Relaxed structures: P63/mmc Mo2GaC(0001) on Fm-3m MnS(100)

10 cells of Mo2GaC(0001) on 3 of MnS(100), with [5-4-10] along [01-3]; the film is strained by +1.4% and −2.5% in the plane and +0.8% along its normal. The learned potential PET-MAD placed the film on the substrate, for up to three pairs of terminations. DFT then relaxed up to 6 Å on each side of the interface, with the rest of the substrate held and the rest of the film rigid, and the same atoms of each slab alone.

The interface (20 C, 20 Ga, 42 Mn, 40 Mo and 42 S atoms), relaxed in r2SCAN+rVV10:
164
Lattice="3.646 7.261 0 -7.2921 7.261 0 0 0 43.2" pbc="T T F"
S -1.824 5.382 6.973
S 1.822 5.382 6.973
S -5.47 9.01 6.973
S -1.824 9.01 6.973
S 1.822 9.01 6.973
S -1.824 12.643 6.973
Mn -0.003 3.568 7.161
Mn -3.648 7.199 7.159
Mn -0.002 7.199 7.159
Mn -3.648 10.829 7.161
Mn -0.002 10.829 7.161
Mn -3.648 14.46 7.159
Mn -1.824 5.384 9.592
Mn 1.822 5.384 9.592
Mn -5.47 9.015 9.593
Mn -1.824 9.015 9.593
Mn 1.822 9.015 9.593
Mn -1.824 12.645 9.592
S -0.001 3.567 9.677
S -3.646 7.198 9.675
S 0 7.198 9.675
S -3.646 10.828 9.677
S 0 10.828 9.677
S -3.646 14.459 9.675
Mn 0 3.568 12.249
S -1.823 5.383 12.249
S 1.823 5.383 12.249
Mn -3.646 7.199 12.249
Mn 0 7.199 12.249
S -5.469 9.014 12.249
S -1.823 9.014 12.249
S 1.823 9.014 12.249
Mn -3.646 10.829 12.249
Mn 0 10.829 12.249
S -1.823 12.644 12.249
Mn -3.646 14.46 12.249
S 0 3.584 14.822
Mn -1.823 5.399 14.822
Mn 1.823 5.399 14.822
S -3.646 7.214 14.822
S 0 7.214 14.822
Mn -5.469 9.03 14.822
Mn -1.823 9.03 14.822
Mn 1.823 9.03 14.822
S -3.646 10.845 14.822
S 0 10.845 14.822
Mn -1.823 12.66 14.822
S -3.646 14.475 14.822
Mn 0 3.599 17.394
S -1.823 5.415 17.394
S 1.823 5.415 17.394
Mn -3.646 7.23 17.394
Mn 0 7.23 17.394
S -5.469 9.045 17.394
S -1.823 9.045 17.394
S 1.823 9.045 17.394
Mn -3.646 10.86 17.394
Mn 0 10.86 17.394
S -1.823 12.676 17.394
Mn -3.646 14.491 17.394
Mn 1.793 5.455 19.909
Mn -1.853 9.086 19.909
Mn -1.795 1.804 20.013
S 0.052 3.63 20.022
Mn -5.441 5.435 20.013
Mn -1.823 5.386 20.045
S -3.594 7.261 20.022
Mn -5.47 9.016 20.045
S -0.029 10.821 20.014
S -3.675 14.451 20.013
S -0.03 7.265 20.065
S -3.676 10.895 20.065
S -1.78 5.452 22.531
S 1.801 9.036 22.525
S -5.426 9.081 22.532
S -1.846 12.666 22.525
Mn -0.253 7.541 22.636
Mn -3.899 11.172 22.634
Mn -0.107 3.5 22.657
Mn -3.545 3.761 22.653
Mn -3.752 7.13 22.657
Mn -7.191 7.391 22.652
S 1.571 5.656 23.219
S -2.075 9.287 23.219
Mo -1.164 1.791 25.004
Mo -1.84 4.749 25.008
Mo -4.81 5.421 25.004
Mo -5.486 8.379 25.007
Mo 1.08 4.052 25.109
Mo -2.566 7.683 25.108
Mo -0.472 9.774 25.106
Mo -4.117 13.404 25.106
Mo 0.351 6.875 25.16
Mo -3.296 10.507 25.161
C 0.104 0.623 26.167
C -0.665 3.49 26.169
C -3.542 4.253 26.167
C -1.379 6.406 26.234
C -4.311 7.12 26.168
C 0.823 8.602 26.232
C -5.024 10.037 26.234
C -2.824 12.233 26.233
C 1.548 5.673 26.362
C -2.099 9.303 26.361
Mo 0.57 2.286 27.401
Mo -2.336 3.021 27.403
Mo -0.192 5.169 27.44
Mo -3.077 5.917 27.4
Mo -5.982 6.652 27.404
Mo 2.07 7.409 27.442
Mo -3.838 8.799 27.44
Mo -1.576 11.039 27.442
Mo -0.868 8.098 27.493
Mo -4.515 11.729 27.494
Ga -1.103 1.792 29.536
Ga 1.085 3.97 29.536
Ga -1.832 4.697 29.536
Ga -4.749 5.423 29.536
Ga 0.356 6.875 29.536
Ga -2.561 7.601 29.536
Ga -5.478 8.327 29.536
Ga -0.373 9.779 29.536
Ga -3.29 10.505 29.536
Ga -4.02 13.41 29.536
Mo 0.582 2.294 31.644
Mo -2.335 3.02 31.644
Mo -0.148 5.198 31.644
Mo -3.064 5.924 31.644
Mo -5.981 6.65 31.644
Mo 2.04 7.376 31.644
Mo -0.877 8.102 31.644
Mo -3.794 8.829 31.644
Mo -1.606 11.007 31.644
Mo -4.523 11.733 31.644
C 0.082 0.609 32.84
C -0.647 3.513 32.84
C -3.564 4.239 32.84
C 1.54 5.692 32.84
C -1.376 6.418 32.84
C -4.293 7.144 32.84
C 0.811 8.596 32.84
C -2.106 9.322 32.84
C -5.022 10.048 32.84
C -2.835 12.226 32.84
Mo -1.142 1.83 34.014
Mo 1.046 4.008 34.014
Mo -1.871 4.734 34.014
Mo -4.788 5.461 34.014
Mo 0.317 6.913 34.014
Mo -2.6 7.639 34.014
Mo -5.517 8.365 34.014
Mo -0.413 9.817 34.014
Mo -3.33 10.543 34.014
Mo -4.059 13.448 34.014
Ga 0.561 2.308 36.109
Ga -2.356 3.034 36.109
Ga -0.168 5.213 36.109
Ga -3.085 5.939 36.109
Ga -6.002 6.665 36.109
Ga 2.019 7.391 36.109
Ga -0.897 8.117 36.109
Ga -3.814 8.843 36.109
Ga -1.627 11.021 36.109
Ga -4.543 11.748 36.109

The strained slab of P63/mmc Mo2GaC(0001) alone (20 C, 20 Ga and 40 Mo atoms), relaxed in r2SCAN+rVV10:
80
Lattice="3.646 7.261 0 -7.2921 7.261 0 0 0 25.6" pbc="T T F"
Mo -1.142 1.824 7.325
Mo 1.045 4.002 7.325
Mo -1.872 4.729 7.325
Mo -4.788 5.455 7.325
Mo 0.316 6.907 7.325
Mo -2.601 7.633 7.325
Mo -5.518 8.359 7.325
Mo -0.413 9.811 7.325
Mo -3.33 10.537 7.325
Mo -4.059 13.442 7.325
C 0.081 0.603 8.439
C -0.648 3.507 8.439
C -3.565 4.234 8.439
C 1.539 5.686 8.439
C -1.377 6.412 8.439
C -4.294 7.138 8.439
C 0.81 8.59 8.439
C -2.107 9.316 8.439
C -5.024 10.042 8.439
C -2.836 12.221 8.439
Mo 0.568 2.296 9.653
Mo -2.349 3.022 9.653
Mo -0.162 5.2 9.653
Mo -3.078 5.927 9.653
Mo -5.995 6.653 9.653
Mo 2.026 7.379 9.653
Mo -0.891 8.105 9.653
Mo -3.808 8.831 9.653
Mo -1.62 11.009 9.653
Mo -4.537 11.735 9.653
Ga -1.111 1.797 11.741
Ga 1.076 3.975 11.741
Ga -1.84 4.701 11.741
Ga -4.757 5.427 11.741
Ga 0.347 6.88 11.741
Ga -2.57 7.606 11.741
Ga -5.486 8.332 11.741
Ga -0.382 9.784 11.741
Ga -3.299 10.51 11.741
Ga -4.028 13.415 11.741
Mo 0.573 2.299 13.848
Mo -2.344 3.025 13.848
Mo -0.156 5.203 13.848
Mo -3.073 5.929 13.848
Mo -5.99 6.655 13.848
Mo 2.031 7.381 13.848
Mo -0.885 8.107 13.848
Mo -3.802 8.833 13.848
Mo -1.614 11.012 13.848
Mo -4.531 11.738 13.848
C 0.074 0.614 15.044
C -0.656 3.518 15.044
C -3.573 4.244 15.044
C 1.532 5.697 15.044
C -1.385 6.423 15.044
C -4.302 7.149 15.044
C 0.803 8.601 15.044
C -2.114 9.327 15.044
C -5.031 10.053 15.044
C -2.843 12.231 15.044
Mo -1.15 1.835 16.219
Mo 1.037 4.013 16.219
Mo -1.88 4.739 16.219
Mo -4.796 5.465 16.219
Mo 0.308 6.918 16.219
Mo -2.609 7.644 16.219
Mo -5.526 8.37 16.219
Mo -0.421 9.822 16.219
Mo -3.338 10.548 16.219
Mo -4.067 13.453 16.219
Ga 0.552 2.313 18.314
Ga -2.364 3.039 18.314
Ga -0.177 5.218 18.314
Ga -3.094 5.944 18.314
Ga -6.01 6.67 18.314
Ga 2.011 7.396 18.314
Ga -0.906 8.122 18.314
Ga -3.823 8.848 18.314
Ga -1.635 11.026 18.314
Ga -4.552 11.752 18.314
